Relaxed structures from a DFT study of an N vacancy near the interface of SiO2 on the polar faces of GaN

They can include metastable forms and reference structures, such as a clean host or a free molecule. Learned potentials proposed many of the starting structures, and made any amorphous part.

A periodic cell (Ga79H6N74O73Si33, charge +3), relaxed in HSE06:
265
Lattice="11.4786 0 0 -0.4415 11.4701 0 0.483 -0.349 25.1699" pbc="T T T"
N 8.438 7.199 0.498
N 2.277 8.838 0.466
N 4.56 11.102 0.62
N 9.354 4.182 0.72
N 3.194 5.726 0.734
N 0.096 6.476 0.736
N 5.384 7.999 0.704
N 6.221 4.877 0.772
N 10.681 9.557 0.838
N 1.861 0.456 0.859
N 10.279 1.185 0.925
N 7.164 1.917 0.917
N 0.977 3.464 0.868
N 7.69 10.333 0.851
N 4.072 2.716 0.99
Ga 10.225 7.729 1.249
Ga 4.044 9.337 1.225
Ga 7.985 5.433 1.263
Ga 1.854 7.053 1.278
Ga 7.171 8.53 1.318
Ga 0.998 10.085 1.319
Ga 6.728 0.101 1.378
Ga 3.686 0.875 1.354
Ga 8.941 2.428 1.438
Ga 2.728 3.991 1.449
Ga 11.093 4.735 1.37
Ga 4.964 6.194 1.381
Ga 0.533 1.697 1.5
Ga 5.844 3.176 1.529
Ga 9.422 10.88 1.488
N 4.043 9.3 3.236
N 6.704 0.105 3.348
N 3.635 0.876 3.343
N 11.103 4.713 3.339
N 8.015 5.486 3.274
N 4.934 6.242 3.33
N 1.852 7.031 3.272
N 10.208 7.761 3.257
N 7.144 8.518 3.287
N 0.979 10.054 3.294
N 0.541 1.666 3.431
N 8.904 2.427 3.401
N 2.72 3.968 3.392
N 9.374 10.829 3.422
N 5.82 3.179 3.45
Ga 0.076 6.509 3.9
Ga 8.464 7.25 3.928
Ga 5.363 8.034 3.911
Ga 2.3 8.796 3.933
Ga 10.698 9.526 3.934
Ga 7.588 10.303 3.945
Ga 4.496 11.062 3.949
Ga 1.869 0.361 3.952
Ga 10.243 1.156 4
Ga 7.139 1.884 3.992
Ga 4.036 2.664 3.993
Ga 0.953 3.461 3.997
Ga 9.331 4.227 3.953
Ga 6.264 4.984 3.967
Ga 3.165 5.76 3.957
N 1.843 0.355 5.918
N 7.109 1.892 5.942
N 0.94 3.443 5.948
N 9.32 4.222 5.93
N 6.238 4.983 5.934
N 3.162 5.749 5.924
N 0.068 6.497 5.904
N 8.453 7.262 5.926
N 5.356 8.025 5.905
N 2.286 8.79 5.918
N 10.692 9.531 5.913
N 7.573 10.307 5.915
N 4.481 11.06 5.931
N 10.23 1.139 5.962
N 4.021 2.671 5.959
Ga 6.688 0.106 6.539
Ga 3.595 0.871 6.538
Ga 0.539 1.64 6.529
Ga 8.876 2.417 6.495
Ga 5.798 3.191 6.533
Ga 2.7 3.971 6.541
Ga 11.095 4.712 6.526
Ga 7.988 5.479 6.54
Ga 1.835 7.009 6.531
Ga 10.227 7.768 6.518
Ga 7.112 8.54 6.517
Ga 9.35 10.8 6.501
Ga 4.918 6.249 6.563
Ga 4.042 9.286 6.563
Ga 0.965 10.059 6.551
N 8.843 2.408 8.438
N 6.685 0.105 8.515
N 3.583 0.876 8.507
N 0.542 1.62 8.501
N 5.785 3.203 8.505
N 2.667 3.982 8.499
N 11.077 4.684 8.52
N 7.961 5.481 8.549
N 1.817 6.998 8.504
N 10.206 7.772 8.55
N 7.105 8.547 8.511
N 0.958 10.061 8.549
N 9.354 10.786 8.471
N 4.911 6.241 8.563
N 4.035 9.276 8.57
Ga 10.203 1.145 8.965
Ga 3.993 2.696 9.048
Ga 9.284 4.162 9.042
Ga 8.412 7.273 8.999
Ga 7.089 1.907 9.097
Ga 0.941 3.393 9.12
Ga 0.068 6.472 9.068
Ga 10.684 9.569 9.138
Ga 7.596 10.327 9.123
Ga 4.471 11.097 9.108
Ga 1.852 0.364 9.2
Ga 6.195 4.951 9.204
Ga 3.135 5.735 9.192
Ga 5.377 8.004 9.177
Ga 2.245 8.758 9.156
N 10.162 1.161 10.85
N 3.933 2.739 10.945
N 9.248 4.136 11.008
N 7.048 1.91 11.068
N 3.121 5.74 11.14
N -0.008 6.44 11.064
O 8.385 7.311 11.054
N 2.257 8.729 11.132
N 7.666 10.344 11.083
N 4.45 11.099 11.107
N 0.855 3.352 11.163
N 5.413 8.028 11.223
N 10.711 9.515 11.233
N 1.869 0.366 11.262
N 6.202 4.938 11.286
Ga 11.005 4.647 11.411
Ga 10.197 7.727 11.487
Ga 4.018 9.298 11.46
Ga 8.839 2.337 11.619
Ga 9.447 10.916 11.641
Ga 6.695 0.125 11.681
Ga 3.673 1.012 11.727
Ga 0.374 1.513 11.673
Ga 5.655 3.066 11.711
Ga 7.998 5.397 11.697
Ga 2.651 3.946 11.796
Ga 4.848 6.237 11.916
Ga 1.792 6.953 11.875
Ga 7.095 8.703 11.903
Ga 1.05 10.032 11.957
O 10.941 0.363 13.127
O 9.059 5.877 13.115
O 4.783 1.91 13.178
H 2.609 3.839 13.324
O 8.967 2.083 13.414
H 1.445 6.846 13.37
O 6.235 11.259 13.428
O 4.89 6.312 13.727
O 7.507 8.948 13.66
O 1.517 9.857 13.702
Si 9.848 0.995 14.213
Si 7.144 10.372 14.4
O 6.14 3.394 14.742
Si 9.23 5.51 14.659
O 3.174 8.025 14.698
O 8.545 11.181 14.711
Si 4.933 2.283 14.774
O 10.247 4.315 14.909
Si 2.473 9.469 14.93
Si 3.992 6.667 15.018
O 3.689 10.532 15.018
O 3.557 2.898 15.339
O 2.91 5.475 15.279
O 9.858 6.923 15.266
O 10.637 1.735 15.408
O 7.826 5.3 15.43
O 1.038 3.541 15.698
O 6.244 10.226 15.745
O 5.439 1.126 15.753
Si 10.959 3.236 15.92
Si 2.564 4.034 15.929
Si 6.918 4.049 15.996
Si 4.845 11.011 16.05
O 1.715 9.478 16.345
O 4.914 6.898 16.359
Si 9.275 7.537 16.577
O 8.686 8.976 16.59
O 7.902 3.028 16.755
O 10.841 10.284 16.978
O 5.843 4.595 17.051
O 10.36 3.398 17.427
O 2.705 4.175 17.502
Si 5.425 6.047 17.648
Si 0.769 9.702 17.607
Si 9.356 10.135 17.578
O 4.414 10.78 17.578
O 8.801 -0.112 17.771
O 9.324 6.657 17.844
Si 8.856 3.235 18.066
O 0.556 8.235 18.304
O 6.773 6.635 18.379
O 4.269 5.881 18.745
O 1.289 10.808 18.657
O 8.397 4.553 18.888
Si 2.934 4.955 18.883
Si 8.207 6.14 18.961
O 9.553 9.436 19.01
Si 5.036 -0.163 19.109
O 8.639 2.035 19.104
O 6.589 0.273 19.238
Si 8.159 0.495 19.175
O 1.678 5.927 19.206
O 4.183 1.202 19.322
Si 1.072 7.373 19.616
O 3.179 3.762 19.917
Si 1.432 -0.013 20.132
O 4.166 10.064 20.077
O 1.808 1.552 20.222
Si 3.312 2.197 20.282
O 2.248 8.24 20.275
O 8.629 6.786 20.351
Si 9.635 10.231 20.44
O 8.801 -0.257 20.457
O 11.365 -0.28 20.496
O 11.27 7.101 20.594
Si 2.977 9.479 21.03
O 1.914 10.689 21.197
Si 9.832 7.404 21.277
O 9.659 9.005 21.463
O 4.053 2.263 21.701
O 5.355 0.055 22.366
O 3.282 8.936 22.529
O 9.621 6.746 22.753
Si 4.844 1.487 22.854
O 5.743 8.945 23.432
O 4.925 4.484 23.518
O 1.143 7.622 23.51
O 9.764 2.241 23.632
O 11.035 4.613 23.563
O 2.324 5.011 23.576
O 1.095 1.166 23.749
O 6.041 2.236 23.653
O 8.354 4.441 23.663
O 6.956 6.559 23.656
O 7.767 -0.261 23.835
O 4.251 6.906 23.827
O 8.341 8.624 23.8
Si 2.294 8.682 23.813
Ga 5.584 10.681 23.799
O 9.886 10.655 23.841
Ga 0.774 5.879 23.944
Si 8.514 7.033 23.913
O 1.63 10.173 23.906
O 3.672 1.03 23.951
Ga 6.597 4.009 23.989
Ga 10.828 0.895 24.116
Si 9.777 3.776 24.063
Si 3.767 5.37 24.104
Si 5.717 7.543 24.101
Si 8.426 10.15 24.25
Si 2.293 0.261 24.263
H 1.476 3.062 25.016
H 11.112 9.332 24.992
H 7.608 1.541 25.062
H 4.636 2.393 25.146

A periodic cell (Ga79H6N74O73Si33, charge +2, net moment 1 μB), relaxed in HSE06:
265
Lattice="11.4786 0 0 -0.4415 11.4701 0 0.483 -0.349 25.1699" pbc="T T T"
N 8.445 7.205 0.495
N 2.284 8.843 0.456
N 4.569 11.108 0.611
N 9.361 4.187 0.707
N 3.203 5.73 0.724
N 0.103 6.48 0.726
N 5.391 8.006 0.695
N 1.869 0.462 0.85
N 6.23 4.883 0.761
N 10.689 9.563 0.826
N 7.699 10.341 0.84
N 10.287 1.19 0.913
N 7.173 1.923 0.907
N 0.985 3.47 0.858
N 4.082 2.721 0.979
Ga 10.234 7.735 1.246
Ga 4.052 9.343 1.223
Ga 7.994 5.437 1.262
Ga 1.861 7.058 1.274
Ga 7.179 8.538 1.317
Ga 1.006 10.091 1.315
Ga 6.737 0.107 1.376
Ga 3.695 0.881 1.351
Ga 8.95 2.434 1.433
Ga 2.736 3.996 1.444
Ga 11.1 4.74 1.365
Ga 4.973 6.2 1.376
Ga 0.541 1.703 1.495
Ga 5.853 3.182 1.524
Ga 9.431 10.886 1.483
N 10.219 7.768 3.243
N 4.055 9.307 3.225
N 6.716 0.111 3.339
N 3.647 0.883 3.332
N 11.113 4.72 3.327
N 8.026 5.492 3.262
N 4.946 6.249 3.32
N 1.863 7.038 3.258
N 7.156 8.526 3.276
N 0.99 10.061 3.283
N 0.552 1.674 3.42
N 8.917 2.435 3.391
N 5.832 3.186 3.44
N 2.73 3.975 3.381
N 9.384 10.836 3.41
Ga 1.88 0.369 3.948
Ga 0.085 6.517 3.898
Ga 8.476 7.257 3.925
Ga 5.377 8.042 3.911
Ga 2.312 8.803 3.929
Ga 10.709 9.533 3.932
Ga 7.6 10.308 3.947
Ga 4.508 11.069 3.947
Ga 10.254 1.162 3.999
Ga 7.153 1.891 3.989
Ga 4.048 2.672 3.989
Ga 0.962 3.47 3.994
Ga 9.342 4.236 3.955
Ga 6.278 4.991 3.966
Ga 3.176 5.768 3.952
N 1.857 0.365 5.906
N 7.126 1.899 5.932
N 4.035 2.679 5.946
N 0.95 3.454 5.938
N 9.333 4.234 5.923
N 6.254 4.991 5.926
N 3.173 5.759 5.911
N 0.08 6.509 5.885
N 8.466 7.269 5.905
N 5.376 8.035 5.895
N 2.303 8.798 5.903
N 10.706 9.54 5.896
N 7.589 10.312 5.909
N 4.499 11.069 5.92
N 10.244 1.147 5.951
Ga 6.707 0.112 6.54
Ga 3.61 0.877 6.534
Ga 0.552 1.65 6.527
Ga 8.893 2.428 6.494
Ga 5.814 3.199 6.527
Ga 2.713 3.98 6.533
Ga 11.109 4.73 6.532
Ga 1.842 7.019 6.529
Ga 10.237 7.778 6.525
Ga 7.135 8.542 6.529
Ga 0.978 10.067 6.548
Ga 9.368 10.805 6.508
Ga 8.004 5.497 6.55
Ga 4.931 6.259 6.556
Ga 4.059 9.293 6.559
N 8.862 2.42 8.43
N 6.707 0.113 8.509
N 3.601 0.882 8.495
N 0.558 1.632 8.49
N 5.801 3.206 8.489
N 2.683 3.989 8.482
N 11.095 4.708 8.514
N 7.977 5.498 8.543
N 4.921 6.252 8.54
N 1.824 7.011 8.49
N 10.217 7.787 8.509
N 7.133 8.548 8.511
N 0.98 10.071 8.525
N 9.376 10.795 8.463
N 4.061 9.285 8.554
Ga 10.219 1.151 8.966
Ga 4.008 2.703 9.037
Ga 9.302 4.178 9.04
Ga 7.111 1.916 9.095
Ga 0.953 3.409 9.111
Ga 0.063 6.516 9.103
Ga 8.453 7.286 9.072
Ga 2.265 8.77 9.142
Ga 7.621 10.329 9.124
Ga 4.492 11.105 9.104
Ga 1.867 0.369 9.192
Ga 6.204 4.961 9.189
Ga 3.142 5.748 9.174
Ga 5.402 8.01 9.173
Ga 10.707 9.558 9.164
N 10.176 1.186 10.848
N 3.947 2.742 10.929
N 9.272 4.161 11
N 7.071 1.92 11.062
N 0.87 3.366 11.144
N 3.135 5.744 11.112
N 0.01 6.484 11.062
O 8.362 7.278 11.054
N 2.29 8.743 11.108
N 7.692 10.343 11.085
N 4.479 11.109 11.101
N 6.185 4.934 11.241
N 5.431 8.031 11.208
N 10.771 9.57 11.159
N 1.899 0.389 11.251
Ga 11.036 4.691 11.372
Ga 4.046 9.304 11.447
Ga 8.861 2.366 11.624
Ga 7.981 5.418 11.644
Ga 9.491 10.918 11.611
Ga 6.731 0.126 11.677
Ga 3.696 1.021 11.715
Ga 0.393 1.528 11.662
Ga 5.669 3.078 11.683
Ga 2.664 3.958 11.774
Ga 1.8 6.96 11.84
Ga 4.854 6.243 11.891
Ga 10.29 7.798 11.909
Ga 7.155 8.661 11.879
Ga 1.068 10.046 11.918
O 10.97 0.379 13.124
O 4.792 1.945 13.18
O 8.731 5.686 13.245
H 2.622 3.849 13.302
O 6.686 -0.148 13.436
O 8.973 2.071 13.415
H 1.541 6.863 13.354
O 4.849 6.306 13.709
O 7.422 8.948 13.661
O 1.553 9.839 13.666
Si 9.857 0.978 14.202
Si 7.129 10.385 14.383
Si 9.09 5.431 14.744
O 8.558 11.154 14.69
Si 4.906 2.294 14.78
O 6.103 3.413 14.831
O 3.173 8.014 14.784
Si 2.468 9.463 14.925
O 10.161 4.278 14.981
Si 3.98 6.637 15.02
O 3.686 10.524 15.017
O 3.507 2.878 15.333
O 2.884 5.457 15.281
O 9.742 6.873 15.267
O 10.622 1.703 15.426
O 0.992 3.543 15.714
O 7.781 5.27 15.689
O 6.243 10.256 15.744
O 5.398 1.134 15.765
Si 10.919 3.203 15.947
Si 2.525 4.02 15.927
Si 4.835 11.015 16.045
Si 6.858 3.986 16.134
O 1.675 9.517 16.324
O 4.932 6.8 16.358
Si 9.175 7.496 16.576
O 8.626 8.952 16.609
O 7.845 2.935 16.85
O 10.791 10.267 16.979
O 5.775 4.493 17.203
O 10.337 3.336 17.467
O 2.68 4.161 17.503
Si 0.732 9.705 17.59
Si 9.312 10.107 17.585
O 4.409 10.772 17.577
Si 5.391 5.994 17.692
O 8.766 -0.132 17.801
O 9.293 6.669 17.879
Si 8.842 3.188 18.12
O 0.55 8.237 18.297
O 6.74 6.588 18.421
O 1.247 10.813 18.646
O 4.208 5.898 18.771
O 8.4 4.527 18.919
Si 2.891 4.945 18.882
Si 8.189 6.113 18.983
O 9.528 9.415 19.02
Si 5.012 -0.168 19.104
Si 8.134 0.471 19.208
O 8.644 2.003 19.181
O 1.625 5.907 19.195
O 6.56 0.277 19.264
O 4.148 1.192 19.311
Si 1.05 7.364 19.602
O 3.137 3.751 19.919
Si 1.399 -0.026 20.127
O 4.139 10.058 20.07
O 1.785 1.536 20.238
Si 3.287 2.187 20.279
O 2.238 8.209 20.27
O 8.607 6.76 20.379
Si 9.612 10.21 20.446
O 11.33 -0.284 20.495
O 8.319 11.167 20.485
O 11.251 7.095 20.585
Si 2.955 9.46 21.018
O 1.876 10.656 21.182
Si 9.819 7.389 21.281
O 9.652 8.988 21.472
O 4.051 2.257 21.686
O 5.357 0.054 22.359
O 3.277 8.931 22.517
Si 4.847 1.488 22.842
O 9.629 6.742 22.765
O 5.745 8.948 23.419
O 4.93 4.486 23.508
O 11.043 4.612 23.55
O 1.142 7.628 23.505
O 6.046 2.24 23.634
O 9.775 2.243 23.618
O 8.359 4.435 23.648
O 2.331 5.02 23.564
O 1.102 1.168 23.737
O 6.963 6.563 23.652
O 7.772 -0.258 23.822
O 4.261 6.909 23.817
O 8.343 8.629 23.795
Si 2.295 8.685 23.808
Ga 5.589 10.684 23.795
O 9.89 10.66 23.826
O 3.677 1.037 23.94
Ga 0.778 5.883 23.939
Si 8.52 7.04 23.917
O 1.638 10.18 23.896
Ga 6.602 4.012 23.983
Ga 10.835 0.898 24.11
Si 9.784 3.777 24.053
Si 3.774 5.375 24.097
Si 5.724 7.549 24.095
Si 8.431 10.156 24.243
Si 2.299 0.266 24.257
H 1.483 3.068 25.006
H 11.12 9.337 24.981
H 7.618 1.546 25.052
H 4.645 2.398 25.136

A periodic cell (Ga79H6N74O73Si33, charge +1), relaxed in HSE06:
265
Lattice="11.4786 0 0 -0.4415 11.4701 0 0.483 -0.349 25.1699" pbc="T T T"
N 8.468 7.216 0.52
N 2.316 8.862 0.462
N 4.604 11.131 0.633
N 9.393 4.198 0.728
N 3.234 5.746 0.744
N 0.131 6.494 0.748
N 5.42 8.025 0.716
N 6.257 4.893 0.77
N 10.72 9.577 0.85
N 1.901 0.473 0.87
N 10.322 1.202 0.932
N 7.208 1.939 0.925
N 1.021 3.482 0.877
N 7.729 10.364 0.873
N 4.122 2.734 0.991
Ga 4.084 9.364 1.237
Ga 8.023 5.447 1.278
Ga 1.893 7.077 1.286
Ga 10.264 7.748 1.269
Ga 7.21 8.557 1.339
Ga 1.042 10.101 1.331
Ga 6.769 0.127 1.406
Ga 3.729 0.897 1.373
Ga 11.134 4.753 1.385
Ga 5.009 6.215 1.391
Ga 0.574 1.715 1.516
Ga 8.988 2.447 1.458
Ga 5.89 3.199 1.547
Ga 2.775 4.008 1.457
Ga 9.465 10.902 1.511
N 4.106 9.328 3.243
N 11.158 4.735 3.346
N 8.072 5.508 3.277
N 5.001 6.267 3.336
N 1.912 7.057 3.274
N 10.263 7.786 3.267
N 7.203 8.545 3.3
N 1.035 10.081 3.298
N 6.766 0.133 3.371
N 3.691 0.903 3.356
N 0.595 1.689 3.441
N 8.964 2.451 3.414
N 2.78 3.989 3.394
N 9.431 10.857 3.439
N 5.882 3.204 3.463
Ga 0.134 6.533 3.917
Ga 5.428 8.059 3.936
Ga 2.362 8.827 3.941
Ga 1.924 0.387 3.974
Ga 10.3 1.183 4.037
Ga 7.204 1.913 4.027
Ga 4.098 2.691 4.018
Ga 1.012 3.486 4.011
Ga 9.386 4.253 3.978
Ga 6.331 5.009 3.995
Ga 3.232 5.782 3.963
Ga 8.52 7.271 3.95
Ga 10.757 9.551 3.955
Ga 7.649 10.325 3.98
Ga 4.557 11.09 3.972
N 1.911 0.388 5.933
N 1.012 3.472 5.948
N 9.385 4.254 5.938
N 3.253 5.771 5.916
N 0.144 6.527 5.902
N 8.523 7.282 5.928
N 5.444 8.053 5.921
N 2.368 8.835 5.909
N 10.765 9.563 5.917
N 7.652 10.327 5.944
N 4.562 11.095 5.942
N 10.3 1.173 5.991
N 7.19 1.926 5.971
N 4.098 2.703 5.974
N 6.327 5.011 5.95
Ga 11.16 4.735 6.544
Ga 1.929 7.044 6.509
Ga 10.291 7.798 6.539
Ga 9.432 10.826 6.546
Ga 6.771 0.135 6.57
Ga 3.668 0.9 6.558
Ga 0.613 1.679 6.568
Ga 8.955 2.462 6.554
Ga 5.876 3.229 6.572
Ga 2.768 4.002 6.561
Ga 8.071 5.513 6.606
Ga 5.008 6.273 6.59
Ga 7.205 8.554 6.574
Ga 4.129 9.316 6.578
Ga 1.035 10.087 6.577
N 1.956 7.046 8.441
N 6.784 0.138 8.532
N 3.664 0.906 8.514
N 0.629 1.671 8.531
N 8.939 2.465 8.492
N 5.87 3.248 8.532
N 2.739 4.016 8.506
N 11.149 4.714 8.5
N 10.285 7.801 8.515
N 9.454 10.814 8.503
N 8.059 5.519 8.598
N 5.029 6.263 8.569
N 7.224 8.558 8.564
N 4.15 9.312 8.562
N 1.038 10.092 8.562
Ga 10.292 1.177 9.007
Ga 0.19 6.517 8.99
Ga 7.176 1.948 9.127
Ga 4.071 2.733 9.06
Ga 2.355 8.796 9.144
Ga 4.563 11.134 9.12
Ga 1.929 0.398 9.222
Ga 1 3.463 9.179
Ga 9.383 4.227 9.171
Ga 3.244 5.773 9.178
Ga 8.54 7.287 9.154
Ga 5.481 8.025 9.206
Ga 10.769 9.554 9.203
Ga 7.696 10.352 9.164
Ga 6.31 4.989 9.297
N 10.262 1.179 10.887
N 4.003 2.76 10.945
N 0.249 6.519 10.855
N 7.131 1.952 11.078
N 9.358 4.214 11.132
N 3.267 5.77 11.104
N 2.398 8.799 11.099
N 7.766 10.373 11.117
N 4.546 11.15 11.099
N 0.92 3.438 11.211
O 8.563 7.343 11.187
N 5.521 8.046 11.236
N 1.942 0.406 11.289
N 10.804 9.485 11.251
N 6.287 4.952 11.362
Ga 4.152 9.344 11.467
Ga 8.94 2.384 11.637
Ga 11.128 4.848 11.586
Ga 6.804 0.164 11.692
Ga 3.756 1.043 11.738
Ga 0.461 1.585 11.68
Ga 5.72 3.096 11.734
Ga 10.438 7.624 11.688
Ga 9.559 10.912 11.688
Ga 2.742 4.003 11.784
Ga 1.931 6.998 11.78
Ga 7.241 8.685 11.902
Ga 1.119 10.037 11.922
Ga 4.937 6.265 11.984
Ga 8.037 5.285 12.15
O 10.619 6.137 13.021
O 10.921 0.317 13.188
O 4.83 2.003 13.202
H 2.764 3.959 13.311
H 1.675 6.91 13.288
O 8.878 1.964 13.398
O 6.178 11.254 13.415
O 7.425 8.933 13.689
O 1.434 9.75 13.669
O 4.832 6.396 13.802
Si 9.479 5.635 14.091
Si 9.785 0.931 14.235
Si 7.055 10.355 14.41
Si 4.87 2.397 14.802
O 5.992 3.603 14.833
O 9.97 4.286 14.823
O 8.462 11.138 14.757
O 3.155 8.077 14.879
Si 2.352 9.478 14.949
O 3.502 10.632 14.975
Si 3.931 6.684 15.114
O 9.442 6.878 15.117
O 3.421 2.906 15.31
O 2.827 5.494 15.296
O 10.549 1.748 15.398
O 0.876 3.648 15.558
O 5.357 1.19 15.741
O 6.066 10.239 15.696
Si 10.801 3.291 15.829
Si 2.416 4.049 15.887
O 7.323 5.77 15.861
Si 4.697 11.065 15.985
Si 6.702 4.269 16.134
O 1.496 9.511 16.3
Si 8.414 6.916 16.36
O 4.776 6.801 16.528
O 7.822 3.257 16.677
O 8.114 8.484 16.653
O 10.46 9.788 16.837
O 5.558 4.436 17.258
O 10.273 3.428 17.365
O 2.499 4.109 17.474
Si 0.454 9.54 17.507
Si 8.982 9.599 17.48
O 4.223 10.774 17.496
O 9.045 6.383 17.745
O 8.089 10.934 17.657
Si 5.221 5.922 17.835
Si 8.776 3.19 17.996
O 0.503 8.124 18.307
O 0.859 10.758 18.51
O 6.576 6.398 18.63
O 8.588 1.792 18.756
Si 2.69 4.825 18.896
O 4.006 5.782 18.874
Si 4.879 -0.213 19.028
Si 8.005 0.298 18.959
Si 8.111 5.937 19.004
O 9.339 9.161 19
O 6.418 0.26 19.123
O 8.311 4.329 19.056
O 1.418 5.762 19.23
O 3.987 1.114 19.287
Si 0.976 7.272 19.606
O 2.892 3.602 19.905
Si 1.179 -0.182 20.046
O 4.038 10.01 20.009
O 2.27 8.008 20.228
O 1.635 1.355 20.27
Si 3.113 2.056 20.281
Si 9.407 10.079 20.344
O 8.148 11.081 20.307
O 8.609 6.603 20.373
O 10.686 11.049 20.481
O 11.217 7.139 20.662
Si 2.871 9.337 20.931
O 1.678 10.42 21.021
Si 9.738 7.347 21.272
O 9.42 8.926 21.458
O 3.939 2.175 21.662
O 5.349 0.049 22.36
O 3.242 8.902 22.456
Si 4.824 1.488 22.811
O 9.605 6.738 22.788
O 5.724 8.972 23.448
O 4.94 4.507 23.52
O 1.137 7.653 23.548
O 9.803 2.246 23.643
O 6.035 2.26 23.571
O 11.059 4.625 23.57
O 2.343 5.044 23.593
O 8.372 4.423 23.672
O 6.967 6.573 23.678
O 7.798 -0.243 23.841
O 1.129 1.18 23.764
O 4.271 6.931 23.841
Si 2.316 8.697 23.791
Ga 5.611 10.716 23.8
Si 8.523 7.051 23.946
O 8.326 8.639 23.855
O 1.695 10.206 23.887
O 9.917 10.655 23.861
O 3.704 1.059 23.97
Ga 6.61 4.011 23.981
Ga 0.785 5.904 23.954
Ga 10.862 0.897 24.123
Si 9.804 3.783 24.072
Si 3.79 5.395 24.116
Si 5.736 7.57 24.117
Si 2.33 0.284 24.28
Si 8.453 10.17 24.273
H 1.516 3.079 25.026
H 11.145 9.349 25.005
H 7.665 1.556 25.071
H 4.683 2.4 25.146
